Relaxed structures from a DFT study of AsH3 adsorbed on fluorinated monoclinic HfO2(-111), with 18.3 F per nm²

They can include metastable forms and reference structures, such as a clean host or a free molecule. Learned potentials proposed many of the starting structures, and made any amorphous part.

A slab (AsF48H3Hf36O48), relaxed in r2SCAN+rVV10 with the first 48 atoms held:
136
Lattice="11.8704 0 0 -4.9449 11.0328 0 0 0 28" pbc="T T F"
F 9.338 1.95 5.002
F 3.736 5.632 5
F -1.868 9.308 5
F 6.496 1.331 5.55
F 0.893 5.012 5.549
F 7.156 8.689 5.55
F 2.478 2.905 5.79
F 8.741 6.584 5.793
F 3.136 10.257 5.793
F -0.059 2.375 5.91
F 6.208 6.051 5.912
F 0.603 9.726 5.913
F 7.902 3.656 6.112
F 2.297 7.333 6.113
F -3.308 11.009 6.113
F 10.588 0.273 6.436
F 4.982 3.952 6.436
F -0.624 7.63 6.437
O 4.238 0.622 6.831
Hf 9.644 2.478 6.787
O -1.368 4.301 6.831
Hf 4.039 6.155 6.787
O 4.898 7.978 6.832
Hf -1.566 9.832 6.787
Hf 6.326 0.195 7.047
Hf 0.721 3.875 7.045
Hf 6.986 7.552 7.046
Hf 3.796 2.488 7.232
Hf -1.809 6.166 7.234
Hf 4.457 9.844 7.234
F 8.348 0.873 7.5
F 2.743 4.551 7.499
F -2.862 8.229 7.502
Hf 0.484 0.349 7.714
Hf 6.749 4.027 7.713
Hf 1.143 7.705 7.713
F 1.806 2.053 7.871
O 5.873 2.157 7.941
F 8.072 5.729 7.873
O 0.267 5.835 7.941
F 2.467 9.407 7.875
O 6.533 9.512 7.942
O -0.677 2.062 8.205
O 5.588 5.74 8.205
O -0.017 9.419 8.206
O 8.494 3.226 8.455
O 2.889 6.904 8.455
O -2.716 10.583 8.455
O 3.812 2.912 9.182
O -1.793 6.588 9.174
O 4.474 10.274 9.167
O 6.598 0.206 9.485
O 1.007 3.888 9.504
O 7.264 7.557 9.48
O 0.212 0.254 9.817
O 6.474 3.929 9.82
O 0.876 7.603 9.816
Hf 5.498 1.978 10.116
Hf -0.116 5.659 10.11
Hf 6.169 9.326 10.085
O 4.864 7.778 10.25
O 4.211 0.418 10.283
Hf -0.285 2.323 10.303
O -1.401 4.1 10.261
Hf 5.977 5.993 10.294
Hf 0.366 9.667 10.289
O 9.642 1.686 10.548
Hf 8.531 3.469 10.514
O 4.025 5.362 10.542
Hf 2.932 7.154 10.494
O -1.582 9.04 10.513
Hf -2.684 10.82 10.509
Hf 8.351 0.13 10.708
Hf 2.762 3.789 10.738
Hf -2.849 7.484 10.728
O 1.767 1.847 10.992
O 8.031 5.528 10.979
O 2.419 9.206 10.984
O 7.254 1.903 11.336
O -3.973 9.254 11.334
O 1.642 5.582 11.364
O 5.087 10.202 11.628
O 4.426 2.842 11.69
O -1.154 6.557 11.656
O -0.223 2.642 12.35
O 6.014 6.29 12.334
O 0.381 9.867 12.348
O 8.889 3.718 12.617
O 3.272 7.388 12.598
O -2.335 11.029 12.589
O 3.032 10.964 12.841
F 0.135 0.087 12.914
O 2.388 3.605 12.906
F 6.422 3.762 12.918
O -3.247 7.309 12.86
Hf 1.487 1.749 13.077
Hf 7.744 5.452 13.062
F 0.815 7.378 13.139
Hf 2.134 9.118 13.081
F 5.555 1.185 13.32
F 6.15 8.596 13.321
F -0.115 5.007 13.43
Hf 2.019 5.598 13.592
Hf 5.088 10.643 13.565
Hf 7.586 1.911 13.728
Hf 4.495 3.281 13.678
Hf -1.222 6.987 13.662
Hf -3.69 9.304 13.724
O 4.062 5.181 13.844
O 9.681 1.499 13.872
Hf 4.865 7.019 14.041
O -1.637 8.887 13.958
Hf -0.748 10.672 14.023
Hf -1.386 3.347 14.06
F 3.303 1.706 14.255
F -2.42 5.476 14.38
F 3.912 9.152 14.366
F 0.379 2.176 14.697
F 6.586 5.796 14.681
F 1.017 9.561 14.694
F 2.746 7.031 14.894
F -2.963 10.81 14.889
F 5.998 2.798 14.973
F 8.426 3.323 14.95
F 6.402 10.256 15.013
F 7.533 0.72 15.219
F 1.623 4.688 15.215
F 8.005 8.152 15.224
F -0.272 6.804 15.314
F 4.468 0.164 15.828
F -1.07 3.818 15.859
F 5.162 7.455 15.854
As 3.713 3.525 16.638
H 2.454 2.924 17.185
H 3.592 4.872 17.287
H 4.684 2.907 17.602

A slab (AsF48H3Hf36O48), relaxed in r2SCAN+rVV10 with the first 48 atoms held:
136
Lattice="11.8704 0 0 -4.9449 11.0328 0 0 0 28" pbc="T T F"
F 9.338 1.95 5.002
F 3.736 5.632 5
F -1.868 9.308 5
F 6.496 1.331 5.55
F 0.893 5.012 5.549
F 7.156 8.689 5.55
F 2.478 2.905 5.79
F 8.741 6.584 5.793
F 3.136 10.257 5.793
F -0.059 2.375 5.91
F 6.208 6.051 5.912
F 0.603 9.726 5.913
F 7.902 3.656 6.112
F 2.297 7.333 6.113
F -3.308 11.009 6.113
F 10.588 0.273 6.436
F 4.982 3.952 6.436
F -0.624 7.63 6.437
O 4.238 0.622 6.831
Hf 9.644 2.478 6.787
O -1.368 4.301 6.831
Hf 4.039 6.155 6.787
O 4.898 7.978 6.832
Hf -1.566 9.832 6.787
Hf 6.326 0.195 7.047
Hf 0.721 3.875 7.045
Hf 6.986 7.552 7.046
Hf 3.796 2.488 7.232
Hf -1.809 6.166 7.234
Hf 4.457 9.844 7.234
F 8.348 0.873 7.5
F 2.743 4.551 7.499
F -2.862 8.229 7.502
Hf 0.484 0.349 7.714
Hf 6.749 4.027 7.713
Hf 1.143 7.705 7.713
F 1.806 2.053 7.871
O 5.873 2.157 7.941
F 8.072 5.729 7.873
O 0.267 5.835 7.941
F 2.467 9.407 7.875
O 6.533 9.512 7.942
O -0.677 2.062 8.205
O 5.588 5.74 8.205
O -0.017 9.419 8.206
O 8.494 3.226 8.455
O 2.889 6.904 8.455
O -2.716 10.583 8.455
O 3.812 2.912 9.182
O -1.793 6.588 9.174
O 4.474 10.274 9.167
O 6.598 0.206 9.485
O 1.007 3.888 9.503
O 7.264 7.557 9.48
O 0.212 0.254 9.817
O 6.474 3.929 9.82
O 0.876 7.603 9.816
Hf 5.498 1.978 10.116
Hf -0.115 5.659 10.11
Hf 6.169 9.326 10.086
O 4.864 7.778 10.249
O 4.211 0.418 10.282
Hf -0.285 2.323 10.303
O -1.401 4.1 10.26
Hf 5.977 5.993 10.294
Hf 0.366 9.667 10.289
O 9.642 1.686 10.548
Hf 8.531 3.469 10.514
O 4.025 5.362 10.541
Hf 2.932 7.154 10.494
O -1.582 9.04 10.513
Hf -2.684 10.82 10.509
Hf 8.351 0.129 10.708
Hf 2.762 3.789 10.738
Hf -2.849 7.484 10.728
O 1.767 1.847 10.991
O 8.031 5.528 10.979
O 2.419 9.205 10.984
O 7.254 1.903 11.336
O -3.973 9.255 11.334
O 1.642 5.582 11.364
O 5.087 10.202 11.628
O 4.426 2.842 11.69
O -1.154 6.557 11.656
O -0.223 2.642 12.35
O 6.014 6.29 12.334
O 0.381 9.867 12.348
O 8.889 3.718 12.617
O 3.272 7.388 12.598
O -2.335 11.03 12.589
O 3.032 10.964 12.841
F 0.136 0.086 12.915
O 2.388 3.605 12.905
F 6.423 3.762 12.919
O -3.247 7.309 12.86
Hf 1.487 1.749 13.077
Hf 7.744 5.452 13.063
F 0.815 7.378 13.136
Hf 2.134 9.118 13.081
F 5.555 1.185 13.32
F 6.15 8.596 13.32
F -0.115 5.006 13.429
Hf 2.018 5.598 13.593
Hf 5.088 10.643 13.566
Hf 7.586 1.91 13.729
Hf 4.495 3.281 13.679
Hf -1.221 6.987 13.661
Hf -3.69 9.303 13.725
O 4.062 5.181 13.843
O 9.68 1.498 13.872
Hf 4.865 7.019 14.041
O -1.637 8.887 13.957
Hf -0.749 10.672 14.024
Hf -1.386 3.347 14.061
F 3.302 1.707 14.257
F -2.42 5.477 14.379
F 3.912 9.152 14.366
F 0.379 2.176 14.697
F 6.585 5.795 14.68
F 1.016 9.561 14.694
F 2.746 7.031 14.894
F -2.962 10.809 14.89
F 5.998 2.797 14.974
F 8.427 3.322 14.95
F 6.403 10.255 15.014
F 7.533 0.719 15.219
F 1.623 4.687 15.215
F 8.006 8.151 15.225
F -0.268 6.804 15.312
F 4.469 0.165 15.829
F -1.07 3.821 15.858
F 5.162 7.455 15.854
As 3.711 3.529 16.638
H 2.458 2.914 17.183
H 3.574 4.874 17.288
H 4.685 2.92 17.606
